Relaxed structures from a DFT study of As on O's site in Al2O3 (R-3c)

They can include metastable forms and reference structures, such as a clean host or a free molecule. Learned potentials proposed many of the starting structures, and made any amorphous part.

A periodic cell (Al76AsO113, charge -1), relaxed in r2SCAN:
190
Lattice="4.7594 10.9914 -4.332 7.1392 -9.6175 -4.332 -11.8986 -1.3739 -4.332" pbc="T T T"
O -0.727 -1.471 -11.913
O 1.653 0.111 -11.9
O -0.952 1.396 -11.877
Al -0.002 0.014 -11.072
Al 0.013 -2.736 -10.589
Al -2.376 1.382 -10.569
Al 2.384 1.374 -10.603
O 3.108 -2.856 -9.754
O -4.012 -1.262 -9.752
O 0.731 -1.258 -9.751
O 5.492 -1.265 -9.754
O 3.308 -0.007 -9.765
O 5.494 1.256 -9.767
O 3.108 2.861 -9.756
O -1.634 -5.34 -9.707
O -3.835 -4.092 -9.707
O 0.927 -4.117 -9.746
O -1.638 -2.841 -9.747
O -1.454 0.003 -9.743
O -4.018 1.263 -9.738
O 0.731 1.267 -9.747
O -1.659 2.864 -9.73
O -3.835 4.123 -9.737
O 0.921 4.125 -9.738
O -1.66 5.394 -9.727
Al -4.786 -5.452 -8.859
Al 0.017 -5.495 -8.895
Al -2.368 -1.367 -8.905
Al 2.386 -1.369 -8.924
Al 7.143 -1.384 -8.907
Al -4.755 2.745 -8.902
Al 4.756 2.735 -8.93
Al -0.003 2.753 -8.89
Al -2.383 6.875 -8.898
Al -4.762 -8.215 -8.372
Al -2.377 -4.112 -8.405
Al 2.367 -4.116 -8.427
Al -4.738 0.009 -8.419
Al 0.012 0.005 -8.421
Al 4.772 -0.015 -8.444
Al 9.52 0.005 -8.427
Al -2.375 4.125 -8.407
Al 2.387 4.128 -8.429
Al -4.765 8.259 -8.416
O -0.923 -9.624 -7.578
O -3.107 -8.35 -7.561
O -0.723 -6.744 -7.564
O 1.456 -5.491 -7.578
O -5.504 -4.229 -7.565
O -0.723 -4.222 -7.574
O 3.981 -4.205 -7.565
O -3.096 -2.63 -7.571
O 1.642 -2.638 -7.59
O 6.419 -2.637 -7.582
O -5.628 -1.403 -7.599
O -0.915 -1.368 -7.583
O 3.848 -1.391 -7.603
O 8.602 -1.342 -7.573
O -3.099 -0.107 -7.582
O 1.682 -0.125 -7.616
O 6.415 -0.117 -7.587
O -5.478 1.487 -7.582
O -0.731 1.488 -7.593
O 4.055 1.465 -7.64
O 8.788 1.485 -7.576
O -3.292 2.748 -7.569
O 6.232 2.734 -7.595
O 1.461 2.754 -7.601
O -5.451 4.027 -7.587
O -0.734 4.011 -7.584
O 4.054 4.021 -7.623
O 8.762 4.011 -7.56
O -7.847 5.633 -7.579
O -3.105 5.613 -7.575
O 1.656 5.621 -7.6
O -5.671 6.878 -7.575
O -0.924 6.874 -7.581
O -3.111 8.133 -7.59
O -5.517 -6.748 -7.521
O -3.301 -5.466 -7.538
Al -7.174 1.397 -6.763
Al 2.406 1.387 -6.79
Al 4.763 5.495 -6.755
Al -2.386 9.617 -6.752
Al -7.155 -6.873 -6.716
Al -2.38 -6.86 -6.733
Al 2.36 -6.88 -6.742
Al -4.747 -2.757 -6.733
Al -0.005 -2.746 -6.738
Al 4.771 -2.737 -6.747
Al 9.537 -2.698 -6.736
Al -2.363 1.377 -6.741
Al 7.153 1.359 -6.741
Al -4.748 5.504 -6.737
Al -0.001 5.499 -6.744
Al 2.375 -9.625 -6.264
Al -0.005 -5.494 -6.255
Al -7.131 -1.375 -6.265
Al -2.384 -1.376 -6.26
Al 2.376 -1.405 -6.29
Al 7.159 -1.379 -6.263
Al -4.76 2.749 -6.257
Al 4.815 2.743 -6.302
Al -2.373 6.867 -6.252
Al 2.375 6.883 -6.268
Al 7.139 6.856 -6.251
Al -4.77 -5.502 -6.231
Al 4.674 -5.427 -6.245
Al 0.037 2.737 -6.223
Al -9.569 2.844 -6.13
O 3.194 2.611 -5.569
O 3.197 0.031 -5.468
O 0.924 1.245 -5.543
O 5.522 4.241 -5.45
O 0.735 4.303 -5.499
O 3.335 5.527 -5.455
O 3.096 -8.137 -5.413
O 0.919 -6.877 -5.424
O 5.565 -6.833 -5.363
O -1.651 -5.602 -5.415
O 3.07 -5.6 -5.406
O -8.792 -4.015 -5.412
O -4.038 -4.007 -5.408
O 0.722 -4.018 -5.412
O 5.459 -3.991 -5.39
O -1.466 -2.751 -5.421
O 3.29 -2.751 -5.41
O -6.221 -2.747 -5.416
O -8.806 -1.474 -5.435
O -4.032 -1.489 -5.416
O 0.722 -1.512 -5.434
O 5.513 -1.503 -5.425
O -6.405 0.105 -5.427
O -1.668 0.101 -5.423
O -3.842 1.369 -5.416
O 5.723 1.363 -5.438
O -6.387 2.649 -5.404
O -1.634 2.63 -5.393
O -4.027 4.238 -5.411
O -1.466 5.503 -5.408
O 0.732 6.78 -5.428
O 5.5 6.767 -5.409
O 3.106 8.354 -5.41
O 0.912 9.614 -5.419
O 7.806 -5.547 -5.26
O -8.54 1.414 -5.331
Al 2.492 4.124 -4.698
Al -2.381 -4.121 -4.575
Al 2.36 -4.119 -4.562
Al -9.549 0.026 -4.607
Al -4.779 -0.011 -4.583
Al -0.021 -0.021 -4.585
Al 4.865 -0.03 -4.587
Al -2.384 4.132 -4.567
Al 4.757 8.248 -4.567
Al 4.728 -8.256 -4.54
Al 2.512 1.054 -4.167
Al 2.37 -6.871 -4.091
Al -0.005 -2.754 -4.091
Al 4.74 -2.759 -4.086
Al -4.763 -2.749 -4.089
Al -7.142 1.374 -4.087
Al -2.433 1.352 -4.103
Al 0.044 5.47 -4.069
Al 4.806 5.527 -4.091
O 1.649 -5.391 -3.25
O -0.92 -4.119 -3.258
O -3.114 -2.856 -3.253
O -5.501 -1.272 -3.259
O 1.431 -0.17 -3.296
O -3.339 -0.018 -3.254
O 4.145 1.192 -3.292
O -5.497 1.257 -3.251
O 3.955 4.186 -3.281
O 3.828 -4.129 -3.239
O 1.645 -2.894 -3.242
O -0.757 -1.301 -3.248
O 4.038 -1.284 -3.245
O -0.868 1.158 -3.202
As 1.575 2.728 -3.248
O -3.14 2.857 -3.249
O -1.041 4.183 -3.209
O 1.655 5.515 -3.216
Al -2.395 -1.374 -2.408
Al 2.38 -1.424 -2.392
Al -0.345 2.704 -2.332
Al -0.015 -0.026 -1.913
O 0.919 -1.39 -1.073
O -1.677 -0.123 -1.065
O 0.614 1.423 -0.954
